Relaxed point defects in Co2Al5 (P63/mmc)

Each is one defect in a periodic cell, named by the atoms that it adds and removes. Nearby atoms may have rearranged, and its site needn't be the most stable one. Unless it was free, the lattice is the bulk crystal's, which may come from another functional.

One interstitial B atom (Al60BCo24), relaxed in r2SCAN with the lattice free:
85
Lattice="3.8538 -6.675 -7.5209 -7.6302 0.0501 -7.5257 3.7717 6.633 -7.5257" pbc="T T T"
Al -0.006 0.024 -18.829
Al -2.253 -3.103 -16.952
Co -1.443 -0.826 -16.942
Co 1.433 -0.771 -16.944
Al 3.805 -0.431 -16.941
Co -0.004 1.712 -16.942
Al -1.572 3.555 -16.949
Al -0.02 -2.541 -15.528
Al -2.224 1.309 -15.545
Al 2.216 1.297 -15.521
Al -0.005 0.028 -15.057
Al -3.776 -4.074 -14.587
Al -2.219 -1.267 -14.606
Al 2.212 -1.269 -14.591
Al 5.416 -1.32 -14.606
Al -0.009 2.6 -14.617
Al -1.623 5.405 -14.627
Co -2.319 -5.782 -13.184
Al -1.527 -3.515 -13.188
Al 1.584 -3.529 -13.184
Co -3.797 -2.205 -13.172
Co 3.818 -2.239 -13.184
Co 0.02 -1.696 -13.185
Al -3.814 0.443 -13.192
Al 3.822 0.396 -13.18
Co 6.179 0.812 -13.172
Co -1.478 0.901 -13.199
Co 1.462 0.86 -13.172
Al 2.242 3.119 -13.18
Al -2.293 3.171 -13.222
Co -0.042 4.458 -13.2
Co -3.844 5.006 -13.199
Al 3.855 -4.115 -11.776
Al 2.256 -1.308 -11.755
Al 5.412 -1.314 -11.761
Al -5.389 -1.247 -11.755
Al -0.03 2.636 -11.776
Al -1.651 5.41 -11.785
Al 1.558 5.355 -11.765
Al -3.766 -4.047 -11.745
Al -2.228 -1.28 -11.742
Al -0.03 0.006 -11.486
Al 0.051 -2.607 -10.873
Al -5.405 1.331 -10.851
Al -2.252 1.369 -10.892
Al -3.875 4.131 -10.858
Al 1.637 -5.411 -10.839
Al -1.55 -5.339 -10.844
Al 2.172 1.273 -10.82
Al 5.409 1.258 -10.829
Al 3.788 4.063 -10.827
Co 3.897 -5.038 -9.424
Co 0.05 -4.425 -9.418
Al 2.356 -3.272 -9.417
Al -2.205 -3.094 -9.418
Co 1.591 -1.117 -9.408
Co -6.155 -0.799 -9.43
Co -1.361 -0.779 -9.423
Al 3.843 -0.452 -9.426
Al -3.788 -0.353 -9.428
B 0.458 0.271 -9.423
Co -0.178 1.947 -9.438
Co 3.784 2.192 -9.423
Co -3.813 2.267 -9.429
Al 1.524 3.565 -9.42
Al -1.662 3.687 -9.429
Co 2.329 5.807 -9.43
Al 1.634 -5.411 -7.989
Al 0.053 -2.624 -7.954
Al -5.405 1.338 -8.002
Al 2.182 1.255 -8.026
Al -2.239 1.358 -7.974
Al 3.788 4.066 -8.017
Al -7.619 0.044 -7.543
Al -0.016 -0.019 -7.36
Al -2.228 -1.279 -7.104
Al 2.261 -1.334 -7.07
Al -0.011 2.618 -7.091
Al -3.813 0.446 -5.658
Co 1.47 0.847 -5.674
Co -1.465 0.876 -5.661
Al 2.248 3.122 -5.666
Al 1.594 -3.561 -5.624
Co 0.035 -1.72 -5.647
Al 0.016 -0.008 -3.789
